Relaxed structures from a DFT study of Cu(hfac)(vtms) adsorbed on Cu(111)

They can include metastable forms and reference structures, such as a clean host or a free molecule. Learned potentials proposed many of the starting structures, and made any amorphous part.

A slab (C10Cu101F6H13O2Si), relaxed in rev-vdW-DF2 with the first 50 atoms held:
133
Lattice="12.7551 0 0 -6.3776 11.0463 0 0 0 25" pbc="T T F"
Cu 1.275 0.736 6
Cu 3.826 0.736 6
Cu 6.378 0.736 6
Cu 8.929 0.736 6
Cu 11.48 0.736 6
Cu 0 2.946 6
Cu 2.551 2.946 6
Cu 5.102 2.946 6
Cu 7.653 2.946 6
Cu 10.204 2.946 6
Cu -1.276 5.155 6
Cu 1.275 5.155 6
Cu 3.826 5.155 6
Cu 6.378 5.155 6
Cu 8.929 5.155 6
Cu -2.551 7.364 6
Cu 0 7.364 6
Cu 2.551 7.364 6
Cu 5.102 7.364 6
Cu 7.653 7.364 6
Cu -3.827 9.573 6
Cu -1.276 9.573 6
Cu 1.275 9.573 6
Cu 3.826 9.573 6
Cu 6.378 9.573 6
Cu 0 0 8.083
Cu 2.551 0 8.083
Cu 5.102 0 8.083
Cu 7.653 0 8.083
Cu 10.204 0 8.083
Cu -1.276 2.209 8.083
Cu 1.276 2.209 8.083
Cu 3.826 2.209 8.083
Cu 6.378 2.209 8.083
Cu 8.929 2.209 8.083
Cu -2.551 4.418 8.083
Cu 0 4.418 8.083
Cu 2.551 4.418 8.083
Cu 5.102 4.418 8.083
Cu 7.653 4.418 8.083
Cu -3.827 6.628 8.083
Cu -1.276 6.628 8.083
Cu 1.275 6.628 8.083
Cu 3.826 6.628 8.083
Cu 6.378 6.628 8.083
Cu -5.102 8.837 8.083
Cu -2.551 8.837 8.083
Cu 0 8.837 8.083
Cu 2.551 8.837 8.083
Cu 5.102 8.837 8.083
Cu -0.007 1.48 10.144
Cu 2.553 1.478 10.147
Cu 1.271 3.685 10.144
Cu 6.353 3.692 10.139
Cu -2.543 5.898 10.132
Cu 0.002 5.885 10.145
Cu 2.549 5.886 10.146
Cu 7.646 5.901 10.132
Cu -3.827 8.104 10.146
Cu -1.269 8.101 10.143
Cu 1.276 8.094 10.137
Cu 3.82 8.1 10.143
Cu 6.371 8.107 10.149
Cu -5.106 10.316 10.146
Cu -2.55 10.311 10.145
Cu 0.002 10.314 10.148
Cu 5.095 10.315 10.144
Cu 5.116 1.478 10.179
Cu 7.65 1.462 10.191
Cu 10.172 1.484 10.211
Cu -1.302 3.674 10.178
Cu 3.837 3.674 10.177
Cu 8.927 3.683 10.151
Cu 5.098 5.896 10.154
Cu 2.545 10.325 10.171
Cu 7.636 3.032 12.116
Cu 1.269 0.743 12.203
Cu 3.795 0.724 12.195
Cu 11.493 0.73 12.185
Cu 0 2.958 12.203
Cu 2.535 2.954 12.212
Cu -1.27 5.18 12.209
Cu 1.275 5.156 12.215
Cu 3.825 5.174 12.218
Cu 6.391 5.234 12.224
Cu 8.939 5.237 12.17
Cu -2.546 7.384 12.198
Cu -0.002 7.35 12.211
Cu 2.549 7.351 12.213
Cu 5.095 7.379 12.215
Cu 7.65 7.401 12.204
Cu -1.296 9.549 12.205
Cu 1.265 9.507 12.19
Cu 3.84 9.548 12.203
Cu -3.839 9.581 12.208
Cu 6.378 9.58 12.213
Cu 6.345 0.636 12.264
Cu 8.937 0.663 12.325
Cu 5.068 2.975 12.276
Cu 10.19 2.996 12.313
O 6.51 2.637 13.906
C 6.681 1.323 14.214
Cu 8.05 4.231 14.291
O 9.452 2.784 14.378
C 8.018 0.795 14.468
C 9.218 1.509 14.593
H -3.284 7.623 14.706
H -1.571 4.989 14.811
H 1.661 10.817 14.844
F 4.388 1.189 14.939
F 11.577 1.189 14.955
H 7.07 6.569 15.038
C 5.659 0.833 15.24
C 10.343 0.829 15.383
F -0.69 10.532 15.403
F 3.902 10.523 15.374
H 6.01 5.132 15.524
C 7.016 5.565 15.47
C -3.166 7.679 15.804
C -1.558 5.051 15.914
H -2.244 8.247 16
C 8.084 5.036 16.184
H -0.639 5.584 16.207
H -4.012 8.263 16.201
H -1.499 4.022 16.299
F 5.929 1.384 16.462
Si -3.063 5.966 16.564
F 10.258 1.226 16.685
H 7.881 4.125 16.768
C -2.969 6.075 18.44
H -2.061 6.617 18.748
H 9.824 5.073 18.894
H 8.918 6.605 18.857

A slab (C10Cu101F6H13O2Si), relaxed in rev-vdW-DF2 with the first 50 atoms held:
133
Lattice="12.7551 0 0 -6.3776 11.0463 0 0 0 25" pbc="T T F"
Cu 1.275 0.736 6
Cu 3.826 0.736 6
Cu 6.378 0.736 6
Cu 8.929 0.736 6
Cu 11.48 0.736 6
Cu 0 2.946 6
Cu 2.551 2.946 6
Cu 5.102 2.946 6
Cu 7.653 2.946 6
Cu 10.204 2.946 6
Cu -1.276 5.155 6
Cu 1.275 5.155 6
Cu 3.826 5.155 6
Cu 6.378 5.155 6
Cu 8.929 5.155 6
Cu -2.551 7.364 6
Cu 0 7.364 6
Cu 2.551 7.364 6
Cu 5.102 7.364 6
Cu 7.653 7.364 6
Cu -3.827 9.573 6
Cu -1.276 9.573 6
Cu 1.275 9.573 6
Cu 3.826 9.573 6
Cu 6.378 9.573 6
Cu 0 0 8.083
Cu 2.551 0 8.083
Cu 5.102 0 8.083
Cu 7.653 0 8.083
Cu 10.204 0 8.083
Cu -1.276 2.209 8.083
Cu 1.276 2.209 8.083
Cu 3.826 2.209 8.083
Cu 6.378 2.209 8.083
Cu 8.929 2.209 8.083
Cu -2.551 4.418 8.083
Cu 0 4.418 8.083
Cu 2.551 4.418 8.083
Cu 5.102 4.418 8.083
Cu 7.653 4.418 8.083
Cu -3.827 6.628 8.083
Cu -1.276 6.628 8.083
Cu 1.275 6.628 8.083
Cu 3.826 6.628 8.083
Cu 6.378 6.628 8.083
Cu -5.102 8.837 8.083
Cu -2.551 8.837 8.083
Cu 0 8.837 8.083
Cu 2.551 8.837 8.083
Cu 5.102 8.837 8.083
Cu 7.653 1.471 10.146
Cu 6.373 3.682 10.145
Cu -2.554 5.887 10.148
Cu 5.096 5.895 10.147
Cu 7.651 5.894 10.149
Cu -3.834 8.105 10.149
Cu -1.278 8.1 10.144
Cu 1.276 8.104 10.149
Cu 3.823 8.104 10.149
Cu 0.003 10.312 10.146
Cu -0.003 1.474 10.151
Cu 2.548 1.473 10.152
Cu 5.1 1.472 10.151
Cu 10.202 1.475 10.152
Cu -1.28 3.687 10.16
Cu 1.273 3.683 10.151
Cu 3.823 3.683 10.152
Cu 8.925 3.69 10.159
Cu -0.009 5.891 10.159
Cu 2.547 5.893 10.152
Cu 6.38 8.098 10.159
Cu -5.104 10.309 10.16
Cu -2.558 10.308 10.156
Cu 2.552 10.31 10.15
Cu 5.1 10.31 10.151
Cu 1.268 0.739 12.216
Cu 3.822 0.739 12.211
Cu 6.373 0.738 12.216
Cu 8.922 0.736 12.211
Cu 11.474 0.737 12.215
Cu -0.007 2.946 12.213
Cu 2.545 2.948 12.215
Cu 5.094 2.945 12.216
Cu 7.641 2.94 12.194
Cu 10.195 2.945 12.215
Cu -1.289 5.16 12.236
Cu 1.269 5.158 12.21
Cu 3.818 5.157 12.217
Cu 6.358 5.152 12.19
Cu 8.916 5.164 12.239
Cu -2.552 7.369 12.184
Cu 0.003 7.376 12.204
Cu 2.546 7.368 12.218
Cu 5.091 7.367 12.209
Cu 7.646 7.366 12.238
Cu -3.834 9.573 12.234
Cu -1.266 9.579 12.191
Cu 1.276 9.579 12.217
Cu 3.822 9.575 12.219
Cu 6.367 9.575 12.217
Cu -3.739 6.713 14.356
H 6.967 4.965 14.475
H 8.993 2.482 14.781
O -1.907 5.976 15.014
H 6.544 7.303 15.011
O -3.225 8.609 14.98
H 10.366 3.552 15.197
F 3.53 0.151 15.325
F 0.417 4.756 15.327
C 7.546 5.405 15.308
C -2.089 8.92 15.432
C -0.976 6.709 15.451
C 9.506 3.004 15.609
C 7.288 6.73 15.577
C -0.962 8.102 15.62
F -0.719 10.891 15.712
F 1.42 6.645 15.775
C -1.96 10.384 15.925
C 0.275 5.942 15.95
H -0.054 8.563 16.006
H 6.33 2.649 16.235
H 9.884 2.23 16.298
Si 8.31 4.144 16.495
H 7.675 7.217 16.478
C 6.837 3.133 17.085
F 0.149 5.693 17.281
F -2.193 10.434 17.263
H 6.098 3.758 17.609
H -2.819 5.708 17.585
H 7.161 2.337 17.774
C 9.127 5.045 17.924
H 8.4 5.648 18.489
H 9.569 4.319 18.624

A slab (C10Cu101F6H13O2Si), relaxed in rev-vdW-DF2 with the first 50 atoms held:
133
Lattice="12.7551 0 0 -6.3776 11.0463 0 0 0 25" pbc="T T F"
Cu 1.275 0.736 6
Cu 3.826 0.736 6
Cu 6.378 0.736 6
Cu 8.929 0.736 6
Cu 11.48 0.736 6
Cu 0 2.946 6
Cu 2.551 2.946 6
Cu 5.102 2.946 6
Cu 7.653 2.946 6
Cu 10.204 2.946 6
Cu -1.276 5.155 6
Cu 1.275 5.155 6
Cu 3.826 5.155 6
Cu 6.378 5.155 6
Cu 8.929 5.155 6
Cu -2.551 7.364 6
Cu 0 7.364 6
Cu 2.551 7.364 6
Cu 5.102 7.364 6
Cu 7.653 7.364 6
Cu -3.827 9.573 6
Cu -1.276 9.573 6
Cu 1.275 9.573 6
Cu 3.826 9.573 6
Cu 6.378 9.573 6
Cu 0 0 8.083
Cu 2.551 0 8.083
Cu 5.102 0 8.083
Cu 7.653 0 8.083
Cu 10.204 0 8.083
Cu -1.276 2.209 8.083
Cu 1.276 2.209 8.083
Cu 3.826 2.209 8.083
Cu 6.378 2.209 8.083
Cu 8.929 2.209 8.083
Cu -2.551 4.418 8.083
Cu 0 4.418 8.083
Cu 2.551 4.418 8.083
Cu 5.102 4.418 8.083
Cu 7.653 4.418 8.083
Cu -3.827 6.628 8.083
Cu -1.276 6.628 8.083
Cu 1.275 6.628 8.083
Cu 3.826 6.628 8.083
Cu 6.378 6.628 8.083
Cu -5.102 8.837 8.083
Cu -2.551 8.837 8.083
Cu 0 8.837 8.083
Cu 2.551 8.837 8.083
Cu 5.102 8.837 8.083
Cu -0.003 1.473 10.15
Cu 7.652 1.472 10.149
Cu -1.274 3.683 10.147
Cu 3.822 3.681 10.149
Cu 6.375 3.684 10.147
Cu 8.927 3.683 10.148
Cu -2.551 5.893 10.149
Cu -0.002 5.886 10.147
Cu 2.547 5.887 10.144
Cu 1.272 8.102 10.14
Cu -0.009 10.316 10.145
Cu 2.557 10.316 10.149
Cu 2.549 1.473 10.152
Cu 5.108 1.47 10.16
Cu 10.196 1.472 10.16
Cu 1.273 3.679 10.151
Cu 5.098 5.894 10.151
Cu 7.652 5.894 10.151
Cu -3.828 8.103 10.151
Cu -1.276 8.108 10.158
Cu 3.823 8.11 10.16
Cu 6.376 8.103 10.152
Cu -5.106 10.312 10.151
Cu -2.551 10.311 10.161
Cu 5.094 10.31 10.164
Cu 1.27 0.741 12.217
Cu 3.822 0.744 12.216
Cu 6.384 0.748 12.247
Cu 8.921 0.747 12.249
Cu 11.477 0.743 12.214
Cu -0.005 2.947 12.217
Cu 2.545 2.947 12.218
Cu 5.094 2.952 12.202
Cu 7.649 2.958 12.195
Cu 10.206 2.958 12.2
Cu 1.27 5.149 12.217
Cu -1.28 5.156 12.217
Cu 3.82 5.155 12.213
Cu 6.373 5.163 12.209
Cu 8.926 5.161 12.213
Cu -0.001 7.349 12.197
Cu 2.541 7.349 12.188
Cu -2.555 7.365 12.209
Cu 5.096 7.367 12.211
Cu 7.648 7.369 12.214
Cu -3.834 9.579 12.212
Cu -1.277 9.582 12.232
Cu 1.269 9.567 12.167
Cu 6.371 9.578 12.218
Cu 3.813 9.581 12.255
Cu 1.301 10.887 14.287
H 6.486 3.623 14.616
H 4.611 1.065 14.788
H 8.733 2.33 14.798
O -0.171 9.637 14.909
O 2.797 9.392 14.951
F -2.402 8.264 15.247
C 8.769 1.372 15.326
F 4.796 7.692 15.318
H 9.754 0.893 15.369
C 2.463 8.271 15.406
C -0.013 8.48 15.396
C 1.166 7.75 15.598
C 6.391 3.695 15.716
F 3.398 6.051 15.672
C 4.593 1.199 15.883
H 5.514 4.329 15.921
F -1.299 6.48 15.852
C 3.628 7.371 15.903
C -1.319 7.832 15.921
H 1.077 6.747 16.011
C 7.716 0.961 16.115
H 3.732 1.842 16.129
H 7.284 4.217 16.094
H 4.427 0.209 16.333
Si 6.177 2.001 16.494
H 7.902 0.092 16.764
F 3.783 7.523 17.244
F -1.492 8.171 17.228
C 6.125 2.142 18.369
H 5.264 2.752 18.684
H 6.024 1.153 18.84
H 7.037 2.615 18.763

A slab (C10Cu101F6H13O2Si), relaxed in rev-vdW-DF2 with the first 50 atoms held:
133
Lattice="12.7551 0 0 -6.3776 11.0463 0 0 0 25" pbc="T T F"
Cu 1.275 0.736 6
Cu 3.826 0.736 6
Cu 6.378 0.736 6
Cu 8.929 0.736 6
Cu 11.48 0.736 6
Cu 0 2.946 6
Cu 2.551 2.946 6
Cu 5.102 2.946 6
Cu 7.653 2.946 6
Cu 10.204 2.946 6
Cu -1.276 5.155 6
Cu 1.275 5.155 6
Cu 3.826 5.155 6
Cu 6.378 5.155 6
Cu 8.929 5.155 6
Cu -2.551 7.364 6
Cu 0 7.364 6
Cu 2.551 7.364 6
Cu 5.102 7.364 6
Cu 7.653 7.364 6
Cu -3.827 9.573 6
Cu -1.276 9.573 6
Cu 1.275 9.573 6
Cu 3.826 9.573 6
Cu 6.378 9.573 6
Cu 0 0 8.083
Cu 2.551 0 8.083
Cu 5.102 0 8.083
Cu 7.653 0 8.083
Cu 10.204 0 8.083
Cu -1.276 2.209 8.083
Cu 1.276 2.209 8.083
Cu 3.826 2.209 8.083
Cu 6.378 2.209 8.083
Cu 8.929 2.209 8.083
Cu -2.551 4.418 8.083
Cu 0 4.418 8.083
Cu 2.551 4.418 8.083
Cu 5.102 4.418 8.083
Cu 7.653 4.418 8.083
Cu -3.827 6.628 8.083
Cu -1.276 6.628 8.083
Cu 1.275 6.628 8.083
Cu 3.826 6.628 8.083
Cu 6.378 6.628 8.083
Cu -5.102 8.837 8.083
Cu -2.551 8.837 8.083
Cu 0 8.837 8.083
Cu 2.551 8.837 8.083
Cu 5.102 8.837 8.083
Cu 7.652 1.468 10.144
Cu 10.201 1.469 10.147
Cu 8.927 3.683 10.141
Cu -2.547 5.897 10.146
Cu 7.642 5.898 10.149
Cu -3.832 8.101 10.149
Cu -5.106 10.312 10.148
Cu -2.553 10.311 10.147
Cu -0.001 10.309 10.149
Cu 5.096 10.311 10.147
Cu -0.005 1.475 10.15
Cu 2.548 1.476 10.151
Cu 5.101 1.475 10.151
Cu -1.281 3.691 10.16
Cu 1.273 3.684 10.151
Cu 3.824 3.685 10.152
Cu 6.376 3.691 10.158
Cu -0.007 5.893 10.162
Cu 2.549 5.894 10.152
Cu 5.103 5.892 10.162
Cu -1.285 8.098 10.159
Cu 1.272 8.101 10.152
Cu 3.824 8.101 10.15
Cu 6.383 8.098 10.161
Cu 2.549 10.307 10.151
Cu 1.268 0.743 12.213
Cu 3.821 0.744 12.211
Cu 6.373 0.737 12.213
Cu 8.923 0.731 12.217
Cu 11.473 0.738 12.219
Cu -0.006 2.948 12.209
Cu 5.097 2.948 12.212
Cu 7.652 2.931 12.187
Cu 10.194 2.931 12.197
Cu 2.545 2.951 12.214
Cu 8.921 5.148 12.168
Cu -1.287 5.164 12.24
Cu 1.271 5.161 12.214
Cu 3.821 5.16 12.217
Cu 6.377 5.162 12.246
Cu -2.568 7.378 12.242
Cu -0.006 7.372 12.217
Cu 2.545 7.368 12.217
Cu 5.094 7.371 12.214
Cu -3.834 9.586 12.196
Cu -1.279 9.581 12.202
Cu 1.271 9.576 12.216
Cu 3.82 9.575 12.218
Cu 6.365 9.585 12.201
Cu 7.651 7.373 12.253
Cu 8.912 6.47 14.289
H -2.663 10.272 14.63
H -0.775 7.725 14.79
H -4.896 8.961 14.794
O -2.35 5.227 14.895
O 7.439 4.984 14.964
F 5.445 3.284 15.341
F -0.112 3.88 15.265
C 7.823 8.003 15.322
C 7.777 3.866 15.425
C 10.252 4.078 15.405
H 6.84 7.522 15.362
C 9.075 3.35 15.621
F 6.846 1.647 15.705
C -2.569 10.339 15.73
F -1.205 2.087 15.864
C 6.613 2.968 15.928
C -1.195 3.44 15.935
C -0.759 7.852 15.887
H -1.695 10.975 15.938
H 9.167 2.352 16.046
C -3.88 7.596 16.116
H 0.099 8.497 16.138
H -3.464 10.856 16.11
H -0.588 6.86 16.33
Si -2.348 8.642 16.501
H 8.688 6.729 16.768
F -1.03 3.778 17.242
F 6.459 3.128 17.268
C -2.299 8.772 18.377
H -1.442 9.383 18.698
H -2.194 7.779 18.84
H -3.214 9.237 18.772
